Relaxed structures from a DFT study of a vacancy of La next to a vacancy of O in LaAlO3 (R-3c)

They can include metastable forms and reference structures, such as a clean host or a free molecule. Learned potentials proposed many of the starting structures, and made any amorphous part.

A periodic cell (Al32La31O95, charge -1), relaxed in DD-r2SCAN (22.6% exact exchange):
158
Lattice="0 0 -13.0462 0 -12.3347 4.3487 -10.6821 6.1673 4.3487" pbc="T T T"
La -0.003 -3.084 -11.955
O -1.345 -0.674 -11.906
Al -0.004 -6.15 -10.859
Al -2.668 -1.544 -10.858
O -0.21 -4.626 -9.784
La -5.322 0.012 -9.772
O -2.804 0.003 -9.786
La -0.028 0.004 -9.819
La -8.001 4.618 -9.773
La -0.028 -9.255 -9.749
O -1.32 -2.197 -9.716
Al -5.338 -3.08 -8.695
Al -0.004 -3.101 -8.709
Al -8.009 1.547 -8.689
O -1.345 -8.577 -7.662
O -4.025 -3.949 -7.66
O -6.701 0.664 -7.664
O -1.273 0.666 -7.675
O -4.07 0.817 -7.658
O -9.358 5.297 -7.672
O -4.022 -8.369 -7.556
La -5.331 -6.173 -7.599
O -2.506 -6.153 -7.631
La -0.003 -6.167 -7.613
O -6.708 -3.761 -7.563
O -5.216 -1.551 -7.619
La -7.934 -1.505 -7.584
La -2.716 -1.464 -7.555
O -7.811 3.103 -7.636
O -1.344 -3.735 -7.543
O -9.362 0.92 -7.528
Al -0.002 -0.156 -6.632
Al -0.002 -9.252 -6.519
Al -2.669 -4.614 -6.53
Al -5.288 0.029 -6.502
Al -8.01 4.616 -6.524
O -1.321 -10.132 -5.5
O -4 -5.497 -5.505
O -8.228 -3.074 -5.491
O -6.681 -0.872 -5.503
O -1.257 -0.879 -5.496
O -9.34 3.714 -5.53
O -3.996 -9.921 -5.395
O -5.521 -7.711 -5.432
La -2.696 -7.715 -5.427
O -0.165 -7.717 -5.424
O -6.678 -5.285 -5.363
O -1.323 -5.303 -5.381
La -5.32 -3.065 -5.427
O -2.804 -3.087 -5.429
La -0.027 -3.118 -5.422
O -4.053 -0.795 -5.391
La -8.003 1.542 -5.435
O -5.552 1.542 -5.435
O -9.34 -0.631 -5.341
Al -2.668 -1.486 -4.367
Al -2.667 -10.792 -4.286
Al -5.346 -6.166 -4.34
Al -0.002 -6.17 -4.346
Al -8.01 -1.532 -4.347
O -2.524 -9.184 -3.354
La -0.065 -9.211 -3.313
O -4.017 -7.021 -3.326
O -10.514 -4.625 -3.261
La -8.001 -4.625 -3.261
O -5.167 -4.625 -3.261
La -2.68 -4.625 -3.261
O -6.7 -2.45 -3.347
O -1.341 -2.422 -3.326
La -5.253 0.045 -3.324
O -9.362 2.164 -3.342
O -10.436 4.581 -3.292
La -5.253 -9.296 -3.198
O -6.7 -6.8 -3.175
O -1.341 -6.828 -3.196
O -9.358 -2.213 -3.199
O -4.017 -2.23 -3.195
O -2.524 -0.067 -3.168
O -7.811 -0.019 -3.235
La -0.065 -0.04 -3.209
O -4.07 2.267 -3.212
O -6.701 2.42 -3.206
Al -2.668 -7.765 -2.155
Al -5.346 -3.085 -2.182
Al -0.002 -3.081 -2.176
Al -8.009 1.536 -2.182
O -6.678 -3.966 -1.16
O -4.053 -8.457 -1.131
La -5.32 -6.186 -1.095
O -2.804 -6.164 -1.092
La -0.027 -6.133 -1.1
O -1.323 -3.948 -1.141
La -8.001 -1.534 -1.098
O -5.521 -1.54 -1.089
La -2.696 -1.536 -1.095
O -0.165 -1.534 -1.098
O -9.336 0.667 -1.141
O -3.996 0.67 -1.127
O -8.225 3.132 -1.115
La -5.322 3.071 -1.098
O -6.681 -8.379 -1.019
O -1.257 -8.372 -1.027
O -8.228 -6.178 -1.031
O -9.344 -3.755 -1.016
O -4 -3.754 -1.017
O -6.678 0.91 -1.004
Al -5.288 -9.28 -0.02
Al -8.024 -4.61 0.015
Al -2.669 -4.637 0.008
Al -5.346 0.008 -0.003
Al -0.002 0.002 -0.003
Al -0.002 -9.095 0.11
La -2.716 -7.787 1.033
O -6.708 -5.49 1.041
O -1.344 -5.515 1.021
O -9.365 -0.882 1.034
O -4.022 -0.881 1.034
O -6.7 3.736 1.026
La -7.934 -7.746 1.062
O -5.216 -7.699 1.096
O -4.025 -5.301 1.138
O -7.818 -3.067 1.064
La -5.331 -3.077 1.077
O -2.506 -3.098 1.108
O -10.515 1.542 1.088
La -8.001 1.542 1.088
O -5.168 1.542 1.087
La -2.681 1.542 1.088
O -9.365 3.966 1.141
O -1.273 -9.917 1.153
O -6.7 -0.652 1.15
O -9.424 -5.194 1.279
Al -2.667 -10.793 2.113
Al -5.338 -6.17 2.173
Al -8.024 -1.56 2.165
Al -5.347 3.075 2.178
O -1.32 -7.054 3.194
O -6.688 -7.025 3.207
O -9.405 -2.569 3.151
O -4.002 -2.406 3.208
O -6.678 2.174 3.179
O -1.321 -11.454 3.327
O -2.804 -9.254 3.265
O -4.002 -6.846 3.316
La -7.942 -4.625 3.262
O -5.476 -4.626 3.262
La -2.686 -4.625 3.262
O -6.688 -2.226 3.317
O -8.225 -0.048 3.291
O -9.336 2.417 3.316
O -9.405 -6.683 3.373
Al -2.668 -7.706 4.336
Al -8.024 -7.691 4.359
O -9.424 -4.057 5.245
O -7.818 -6.184 5.46
O -10.436 -1.497 5.467
Al -8.024 -4.641 6.509
O -9.344 -5.496 7.54

A periodic cell (Al32La31O95, charge +1), relaxed in r2SCAN:
158
Lattice="0 0 -13.1111 0 -12.3986 4.3704 -10.7375 6.1993 4.3704" pbc="T T T"
Al -0.003 -6.179 -10.918
La -0.031 -0.006 -9.952
O -2.655 0.064 -9.907
O -1.255 -2.2 -9.821
O -1.255 -6.916 -9.67
O -3.961 -2.299 -9.733
O -6.6 2.344 -9.673
Al -2.691 -7.741 -8.735
Al -8.051 1.541 -8.735
O -1.412 -3.917 -7.768
O -4.139 0.767 -7.783
La -2.839 -1.635 -7.701
O -0.032 -10.903 -7.575
O -1.44 -8.619 -7.59
O -2.752 -6.261 -7.553
O -4.081 -3.925 -7.611
O -5.376 -1.598 -7.577
O -6.826 0.662 -7.588
O -1.465 0.73 -7.557
O -8.096 3.04 -7.554
O -9.481 5.338 -7.608
Al -0.275 -0.158 -6.676
Al -5.353 -9.307 -6.551
Al -2.69 -4.652 -6.561
Al -5.383 -0.001 -6.565
Al 0 -9.302 -6.54
Al -8.064 4.653 -6.538
O -5.335 -7.682 -5.559
O -2.596 -3 -5.562
O -10.693 1.631 -5.569
O -3.917 -9.961 -5.524
La -2.7 -7.739 -5.468
O -6.657 -5.363 -5.495
O -1.272 -5.367 -5.496
La -5.41 -3.124 -5.478
O -8.058 -3.047 -5.541
O -9.304 -0.672 -5.508
O -3.889 -0.665 -5.525
La -8.063 1.534 -5.47
O -5.351 1.618 -5.544
La -2.811 1.596 -5.452
La -8.032 -7.741 -5.423
O -9.323 -5.406 -5.358
La -0.023 -3.224 -5.437
La -10.724 -3.084 -5.421
O -1.235 -10.066 -5.317
O -3.95 -5.355 -5.337
O -6.597 -0.765 -5.333
O -9.317 3.918 -5.322
O -1.105 -0.646 -5.221
Al -2.703 -10.829 -4.377
Al -5.368 -6.193 -4.379
Al -8.049 -1.548 -4.377
Al -10.723 3.081 -4.366
Al -2.684 -1.549 -4.345
O -6.794 -7.002 -3.373
O -1.401 -7.029 -3.383
O -4.121 -2.36 -3.419
O -9.489 -2.34 -3.388
O -6.8 2.327 -3.386
La -5.374 -9.284 -3.287
La -2.701 -4.655 -3.266
La -8.041 -4.641 -3.295
La -10.731 -0.012 -3.279
La -5.381 -0.013 -3.27
O -9.486 2.178 -3.265
O -4.095 2.231 -3.258
O -2.765 -9.352 -3.214
O -4.094 -7.046 -3.248
O -5.406 -4.711 -3.201
O -0.029 -4.692 -3.213
O -6.805 -2.428 -3.246
O -1.451 -2.429 -3.219
O -8.052 -0.058 -3.194
O -2.746 -0.081 -3.168
O -10.667 4.54 -3.094
Al -2.672 -7.776 -2.203
Al -5.364 -3.096 -2.198
Al -0.007 -3.088 -2.196
Al -2.676 1.535 -2.202
Al -8.067 1.568 -2.199
O -1.211 -8.64 -1.197
O -2.593 -6.193 -1.155
O -3.916 -3.798 -1.153
O -5.342 -1.461 -1.205
O -8.166 3.299 -1.234
O -6.636 -8.409 -1.105
La -5.351 -6.178 -1.092
O -8.087 -6.127 -1.139
O -9.31 -3.818 -1.13
La -8.034 -1.557 -1.089
La -2.71 -1.563 -1.075
O -10.69 -1.509 -1.149
O -6.647 0.94 -1.106
O -3.94 -8.495 -0.974
O -1.237 -3.857 -0.963
O -6.598 -3.837 -0.998
O -9.317 0.815 -0.974
O -3.944 0.83 -0.964
Al -5.376 -9.289 0.004
Al -7.961 -4.594 0.008
Al -2.671 -4.648 0.011
Al -10.736 -0.014 0.006
Al -5.364 0.006 0.007
Al 0.001 0.001 -0.001
O -1.368 -10.212 0.843
O -9.532 3.948 0.86
La -7.949 -7.719 1.049
O -6.719 -5.541 1.02
O -4.088 -5.461 0.965
O -9.461 -5.442 0.99
O -6.79 -0.783 0.969
O -1.407 -0.79 0.998
La -2.734 -7.695 1.116
O -8.087 -3.075 1.056
La -0.003 -3.119 1.092
La -10.647 -3.045 1.068
O -4.1 -0.877 1.113
O -9.472 -0.834 1.138
La -8.036 1.469 1.12
La -2.707 1.559 1.093
O -5.377 -7.814 1.179
O -0.113 -7.775 1.219
O -1.435 -5.5 1.156
O -2.692 -3.151 1.18
La -5.422 -3.131 1.169
O -5.379 1.471 1.203
O -6.801 3.695 1.165
Al -5.427 -6.168 2.208
Al -8.055 -1.618 2.211
Al -2.695 -1.551 2.182
O -9.636 -5.303 2.483
O -2.604 -9.233 3.141
O -1.256 -11.536 3.233
O -3.944 -6.903 3.225
O -5.239 -4.609 3.21
O -6.605 -2.178 3.245
O -8.021 0.062 3.189
O -9.283 2.442 3.188
O -10.708 4.705 3.2
La -5.336 -9.296 3.262
La -2.695 -4.663 3.271
La -10.725 0.013 3.264
La -5.385 -0.001 3.268
O -6.634 -7.043 3.394
O -9.402 -2.221 3.405
Al -5.443 -3.143 4.341
Al -7.923 -7.811 4.477
Al -10.71 -2.966 4.479
O -4.115 -8.577 5.307
O -9.507 0.758 5.309
La -5.415 -6.121 5.41
La -8.013 -1.625 5.414
O -9.544 -3.942 5.52
O -6.72 -3.868 5.462
O -8.108 -6.32 5.552
La -10.705 -6.174 5.606
Al -8.059 -4.651 6.473

A periodic cell (Al32La31O95, charge -1), relaxed in r2SCAN:
158
Lattice="0 0 -13.1111 0 -12.3986 4.3704 -10.7375 6.1993 4.3704" pbc="T T T"
La -0.002 -3.1 -12.015
O -1.353 -0.669 -11.961
Al -0.005 -6.182 -10.913
Al -2.682 -1.553 -10.912
La -0.029 0.004 -9.868
La -0.029 -9.303 -9.797
O -0.227 -4.65 -9.833
O -1.327 -2.199 -9.758
La -5.349 0.013 -9.82
O -2.832 0.003 -9.835
La -8.044 4.642 -9.822
Al -0.005 -3.117 -8.753
Al -5.366 -3.097 -8.738
Al -8.05 1.556 -8.732
O -1.353 -8.63 -7.705
O -2.505 -6.184 -7.669
La -0.002 -6.199 -7.651
O -4.047 -3.978 -7.704
O -5.231 -1.559 -7.657
O -6.736 0.661 -7.706
O -1.282 0.663 -7.716
O -4.092 0.829 -7.692
O -7.835 3.12 -7.675
O -9.407 5.316 -7.716
O -4.043 -8.404 -7.588
La -5.358 -6.205 -7.638
O -6.744 -3.772 -7.595
O -1.352 -3.745 -7.574
La -7.974 -1.512 -7.621
La -2.729 -1.472 -7.593
O -9.411 0.935 -7.559
Al 0 -0.157 -6.665
Al -0.002 -9.301 -6.551
Al -2.682 -4.638 -6.562
Al -8.051 4.64 -6.557
Al -5.315 0.029 -6.534
O -9.388 3.724 -5.564
O -1.327 -10.194 -5.532
O -5.564 -7.751 -5.46
La -2.71 -7.756 -5.453
O -0.18 -7.758 -5.45
O -4.021 -5.534 -5.538
O -8.284 -3.089 -5.518
La -5.347 -3.08 -5.454
O -2.831 -3.103 -5.456
O -6.716 -0.883 -5.535
O -1.265 -0.889 -5.528
La -8.045 1.55 -5.462
O -5.588 1.55 -5.462
O -4.016 -9.963 -5.416
O -6.712 -5.303 -5.383
O -1.329 -5.323 -5.402
La -0.027 -3.134 -5.449
O -4.074 -0.792 -5.412
O -9.388 -0.624 -5.361
Al -5.374 -6.198 -4.362
Al -0.002 -6.203 -4.367
Al -8.051 -1.54 -4.368
Al -2.682 -1.494 -4.389
Al -2.68 -10.848 -4.307
O -2.524 -9.232 -3.37
O -6.735 -2.473 -3.37
O -9.411 2.165 -3.365
La -0.063 -9.26 -3.329
O -4.037 -7.067 -3.349
O -10.555 -4.649 -3.277
La -8.042 -4.649 -3.277
O -5.179 -4.649 -3.277
La -2.692 -4.649 -3.277
O -1.348 -2.443 -3.349
La -5.279 0.045 -3.34
O -10.477 4.603 -3.309
La -5.279 -9.344 -3.214
O -1.348 -6.856 -3.205
O -6.735 -6.826 -3.184
O -9.407 -2.216 -3.209
O -4.037 -2.232 -3.205
O -2.524 -0.067 -3.185
O -7.835 -0.02 -3.25
La -0.063 -0.039 -3.226
O -4.092 2.271 -3.233
O -6.736 2.439 -3.218
Al -2.682 -7.805 -2.165
Al -5.374 -3.101 -2.192
Al -0.002 -3.096 -2.187
Al -8.05 1.544 -2.193
O -6.712 -3.996 -1.171
O -1.329 -3.976 -1.153
O -9.384 0.662 -1.153
O -4.074 -8.507 -1.142
La -5.347 -6.219 -1.101
O -2.831 -6.196 -1.098
La -0.028 -6.165 -1.106
La -8.044 -1.543 -1.103
O -5.564 -1.548 -1.094
La -2.71 -1.543 -1.101
O -0.18 -1.541 -1.104
O -4.016 0.664 -1.139
O -8.281 3.148 -1.121
La -5.349 3.087 -1.105
O -6.716 -8.416 -1.019
O -1.265 -8.41 -1.026
O -8.284 -6.211 -1.036
O -9.392 -3.766 -1.015
O -4.021 -3.765 -1.016
O -6.712 0.924 -1.002
Al -5.315 -9.328 -0.02
Al -2.683 -4.661 0.008
Al -8.065 -4.635 0.014
Al -5.374 0.008 -0.002
Al -0.002 0.002 -0.004
Al 0 -9.141 0.111
La -2.729 -7.826 1.039
O -1.352 -5.553 1.019
O -6.744 -5.527 1.041
O -9.413 -0.895 1.034
O -4.043 -0.895 1.034
O -6.735 3.747 1.024
La -7.974 -7.786 1.067
O -5.23 -7.739 1.102
O -4.047 -5.321 1.15
O -7.846 -3.083 1.07
La -5.358 -3.094 1.083
O -2.505 -3.115 1.115
O -10.555 1.55 1.093
La -8.041 1.55 1.093
O -5.179 1.55 1.093
La -2.693 1.55 1.093
O -1.282 -9.961 1.162
O -6.735 -0.647 1.162
O -9.413 3.995 1.153
O -9.474 -5.214 1.288
Al -2.68 -10.849 2.123
Al -5.366 -6.202 2.184
Al -8.066 -1.567 2.176
Al -5.374 3.092 2.188
O -6.724 -7.069 3.217
O -1.327 -7.1 3.203
O -9.454 -2.587 3.162
O -4.024 -2.426 3.219
O -6.712 2.176 3.189
O -1.327 -11.504 3.348
O -2.832 -9.302 3.28
O -4.023 -6.873 3.338
La -7.989 -4.649 3.278
O -5.518 -4.65 3.278
La -2.702 -4.649 3.278
O -6.724 -2.23 3.339
O -8.281 -0.048 3.308
O -9.384 2.438 3.339
O -9.454 -6.713 3.395
Al -8.065 -7.732 4.38
Al -2.682 -7.746 4.358
O -9.474 -4.084 5.268
O -7.846 -6.215 5.486
O -10.477 -1.503 5.495
Al -8.065 -4.664 6.543
O -9.392 -5.534 7.572

A periodic cell (Al32La31O95, charge +1), relaxed in HSEsol:
158
Lattice="0 0 -12.9794 0 -12.2856 4.3265 -10.6397 6.1428 4.3265" pbc="T T T"
Al -0.004 -6.122 -10.807
La -0.029 0.001 -9.848
O -2.667 0.071 -9.821
O -1.236 -2.149 -9.706
O -1.235 -6.868 -9.573
O -3.919 -2.291 -9.636
O -6.53 2.307 -9.577
Al -2.666 -7.672 -8.649
Al -7.978 1.527 -8.648
O -1.405 -3.86 -7.686
O -4.114 0.777 -7.706
O -6.662 -3.82 -7.566
La -2.812 -1.62 -7.624
O -0.004 -10.806 -7.495
O -1.435 -8.563 -7.52
O -2.701 -6.205 -7.474
O -4.049 -3.906 -7.54
O -5.307 -1.588 -7.497
O -6.775 0.632 -7.516
O -1.47 0.682 -7.498
O -7.993 3.01 -7.474
O -9.403 5.266 -7.537
Al -0.266 -0.155 -6.608
Al -5.304 -9.222 -6.486
Al 0 -9.217 -6.475
Al -2.665 -4.607 -6.494
Al -5.335 -0.001 -6.5
Al -7.991 4.611 -6.473
O -3.874 -9.841 -5.461
O -5.317 -7.606 -5.511
O -8.009 -3.016 -5.488
O -2.594 -2.969 -5.512
O -3.847 -0.639 -5.466
O -10.625 1.621 -5.519
O -5.321 1.608 -5.496
La -7.957 -7.669 -5.369
La -2.675 -7.663 -5.415
O -6.591 -5.291 -5.43
O -1.256 -5.3 -5.434
La -0.023 -3.193 -5.381
La -10.625 -3.053 -5.366
La -5.359 -3.096 -5.423
O -9.212 -0.643 -5.445
La -7.99 1.519 -5.416
La -2.79 1.583 -5.405
O -1.214 -9.994 -5.265
O -9.228 -5.373 -5.302
O -3.907 -5.322 -5.285
O -6.529 -0.773 -5.279
O -9.222 3.859 -5.273
O -1.085 -0.651 -5.164
Al -2.681 -10.732 -4.337
Al -10.638 -6.142 -4.324
Al -5.32 -6.136 -4.336
Al -7.975 -1.534 -4.332
Al -2.656 -1.533 -4.303
Al -10.623 3.054 -4.32
O -9.41 -2.301 -3.352
O -4.09 -2.323 -3.384
O -6.745 2.318 -3.354
La -5.325 -9.199 -3.256
O -6.741 -6.917 -3.334
O -1.395 -6.949 -3.349
La -7.968 -4.6 -3.26
O -2.709 -9.277 -3.174
O -4.064 -7.01 -3.226
O -5.325 -4.672 -3.162
O -0.003 -4.654 -3.174
La -2.676 -4.612 -3.232
O -6.75 -2.43 -3.22
O -1.443 -2.431 -3.195
O -7.952 -0.062 -3.154
La -10.634 -0.013 -3.245
La -5.33 -0.014 -3.238
O -9.405 2.133 -3.241
O -4.064 2.187 -3.233
O -2.695 -0.088 -3.127
O -10.52 4.496 -3.046
Al -2.647 -7.706 -2.18
Al -5.314 -3.068 -2.176
Al -0.004 -3.061 -2.174
Al -2.65 1.521 -2.183
Al -7.992 1.553 -2.174
O -1.198 -8.535 -1.179
O -2.597 -6.128 -1.153
O -5.321 -1.444 -1.2
O -8.113 3.269 -1.228
O -6.567 -8.309 -1.088
O -8.055 -6.071 -1.124
La -5.297 -6.12 -1.083
O -9.218 -3.759 -1.113
O -3.875 -3.739 -1.131
O -10.62 -1.492 -1.142
La -7.961 -1.546 -1.078
La -2.685 -1.549 -1.063
O -6.578 0.95 -1.087
O -3.899 -8.429 -0.966
O -6.532 -3.822 -0.992
O -1.218 -3.836 -0.954
O -9.226 0.795 -0.966
O -3.9 0.808 -0.956
Al -5.325 -9.205 0.003
Al -7.894 -4.556 0.009
Al -2.646 -4.605 0.011
Al -10.638 -0.012 0.005
Al -5.316 0.004 0.006
O -1.364 -10.115 0.825
O -9.454 3.926 0.853
La -7.869 -7.66 1.029
O -6.664 -5.514 1
O -9.389 -5.371 1.009
O -4.057 -5.4 0.955
O -7.992 -3.048 1.047
O -6.736 -0.762 0.962
O -1.402 -0.765 0.991
La -2.704 -7.626 1.102
O -1.43 -5.477 1.135
La -0.002 -3.09 1.081
La -10.555 -3.01 1.053
O -4.072 -0.901 1.089
O -9.391 -0.845 1.118
La -7.965 1.453 1.109
La -2.682 1.543 1.081
O -6.747 3.633 1.145
O -5.303 -7.749 1.173
O -0.091 -7.712 1.217
La -5.376 -3.106 1.157
O -2.633 -3.129 1.18
O -5.299 1.451 1.197
Al -5.373 -6.116 2.183
Al -7.983 -1.6 2.189
Al -2.671 -1.537 2.161
O -9.597 -5.168 2.446
O -2.601 -9.144 3.101
O -1.235 -11.406 3.207
La -5.282 -9.212 3.23
O -3.901 -6.823 3.196
O -5.202 -4.566 3.174
La -2.671 -4.622 3.239
O -6.54 -2.142 3.218
La -10.629 0.009 3.233
La -5.336 -0.002 3.235
O -7.97 0.065 3.151
O -9.19 2.441 3.164
O -10.638 4.665 3.166
O -6.569 -6.993 3.356
O -9.313 -2.201 3.372
Al -5.39 -3.114 4.299
Al -7.854 -7.745 4.43
Al -10.609 -2.945 4.43
O -4.087 -8.482 5.254
O -9.43 0.767 5.257
La -5.366 -6.064 5.354
La -7.941 -1.612 5.361
O -8.013 -6.269 5.503
O -9.467 -3.927 5.465
La -10.613 -6.117 5.557
Al -7.987 -4.61 6.412

A periodic cell (Al32La31O95, net moment 1 μB), relaxed in HSEsol:
158
Lattice="0 0 -12.9794 0 -12.2856 4.3265 -10.6397 6.1428 4.3265" pbc="T T T"
La -0.002 -3.067 -11.888
O -1.378 -0.626 -11.859
Al -0.001 -6.125 -10.802
Al -2.651 -1.539 -10.804
La -0.028 0.006 -9.771
La -0.03 -9.226 -9.702
La -2.673 -4.601 -9.725
O -0.212 -4.619 -9.718
O -1.256 -2.175 -9.716
La -5.298 -0.001 -9.727
O -2.802 -0.018 -9.711
La -7.977 4.6 -9.729
Al -5.317 -3.073 -8.644
Al -7.981 1.536 -8.647
O -1.373 -8.551 -7.591
La -5.309 -6.146 -7.553
O -2.492 -6.116 -7.609
La -0.003 -6.147 -7.571
O -4.056 -3.957 -7.564
O -5.185 -1.53 -7.603
O -6.702 0.657 -7.591
O -1.287 0.654 -7.616
O -4.084 0.85 -7.63
La -5.279 2.998 -7.571
O -7.771 3.103 -7.616
O -9.366 5.255 -7.591
O -4.039 -8.3 -7.53
O -6.72 -3.7 -7.538
O -1.387 -3.67 -7.527
La -7.903 -1.503 -7.544
La -2.704 -1.456 -7.516
O -9.357 0.948 -7.505
Al -0.001 -0.151 -6.597
Al -0.003 -9.216 -6.486
Al -2.655 -4.599 -6.49
Al -5.269 0.026 -6.469
Al -7.969 4.602 -6.496
O -1.29 -10.128 -5.466
O -6.628 -0.909 -5.47
O -1.228 -0.902 -5.453
O -9.226 3.656 -5.465
O -3.946 -9.876 -5.399
O -5.505 -7.702 -5.374
La -2.678 -7.698 -5.418
O -0.179 -7.702 -5.373
O -3.929 -5.542 -5.423
O -6.606 -5.25 -5.379
O -1.271 -5.268 -5.398
O -8.212 -3.08 -5.44
La -5.3 -3.051 -5.402
O -2.8 -3.096 -5.373
La -0.025 -3.106 -5.399
O -4.014 -0.792 -5.389
La -7.982 1.513 -5.407
O -5.541 1.522 -5.381
O -9.273 -0.619 -5.344
Al -2.651 -10.753 -4.265
Al -5.334 -6.15 -4.308
Al 0 -6.141 -4.325
Al -7.979 -1.528 -4.325
Al -2.656 -1.481 -4.345
Al -5.324 3.021 -4.305
Al -10.638 3.052 -4.335
O -2.491 -9.132 -3.354
La -0.046 -9.184 -3.302
O -10.461 -4.592 -3.267
La -7.982 -4.598 -3.261
O -5.137 -4.601 -3.256
La -2.67 -4.578 -3.255
O -6.702 -2.451 -3.302
O -1.365 -2.427 -3.281
La -5.231 0.024 -3.304
O -9.368 2.134 -3.285
O -10.379 4.572 -3.29
O -4.082 -7.06 -3.195
O -6.73 -6.721 -3.189
O -1.384 -6.737 -3.195
O -9.35 -2.165 -3.188
O -4.027 -2.191 -3.188
O -2.504 -0.062 -3.161
La -0.067 -0.051 -3.188
O -7.76 -0.001 -3.242
O -4.078 2.249 -3.191
O -6.718 2.466 -3.202
Al -2.606 -7.706 -2.182
Al -5.326 -3.066 -2.173
Al -0.003 -3.077 -2.166
Al -7.981 1.53 -2.167
O -3.927 -8.597 -1.111
O -6.537 -8.309 -1.079
O -1.229 -8.341 -1.063
La -5.347 -6.077 -1.088
La -0.004 -6.107 -1.088
O -6.625 -3.98 -1.14
O -1.301 -4 -1.136
O -0.184 -1.553 -1.069
La -7.971 -1.528 -1.092
O -5.505 -1.546 -1.067
La -2.686 -1.528 -1.086
O -9.258 0.618 -1.119
O -3.953 0.639 -1.117
O -8.207 3.103 -1.089
La -5.3 3.058 -1.069
O -8.187 -6.17 -1.005
O -2.857 -6.215 -1.034
O -9.28 -3.736 -1.04
O -3.959 -3.742 -1.043
O -6.615 0.924 -1.035
Al -8 -4.59 0.021
Al -2.665 -4.624 0.013
Al -5.328 0.01 -0.005
Al -0.006 -0.004 -0.001
Al -0.002 -9.065 0.105
O -5.146 -7.646 1.018
O -1.376 -5.513 1.047
O -7.785 -3.041 1.04
O -6.702 3.71 1.049
O -1.298 -9.838 1.142
La -7.92 -7.696 1.061
La -2.676 -7.723 1.084
O -6.704 -5.473 1.064
O -4.042 -5.223 1.135
La -5.311 -3.055 1.083
O -2.479 -3.069 1.077
O -9.371 -0.89 1.068
O -4.041 -0.888 1.063
O -6.71 -0.614 1.126
La -7.97 1.537 1.076
La -2.668 1.531 1.081
O -10.456 1.55 1.059
O -5.14 1.55 1.061
O -9.355 3.988 1.133
O -9.402 -5.149 1.26
Al -2.652 -10.752 2.1
Al -5.31 -6.144 2.157
Al -7.995 -1.554 2.154
Al -5.325 3.061 2.164
O -9.339 -2.587 3.149
O -6.624 -7.051 3.178
O -1.284 -7.063 3.19
O -3.942 -2.444 3.213
O -6.614 2.132 3.185
O -1.284 -11.399 3.279
O -2.806 -9.233 3.266
O -3.95 -6.817 3.256
O -9.336 -6.651 3.33
La -7.908 -4.607 3.253
O -5.463 -4.63 3.279
O -6.624 -2.21 3.262
O -8.194 -0.061 3.293
O -9.272 2.409 3.271
Al -7.994 -7.663 4.332
Al -2.659 -7.677 4.319
O -9.418 -4.065 5.243
O -7.763 -6.146 5.402
O -10.388 -1.477 5.418
Al -7.991 -4.624 6.47
O -9.27 -5.525 7.514
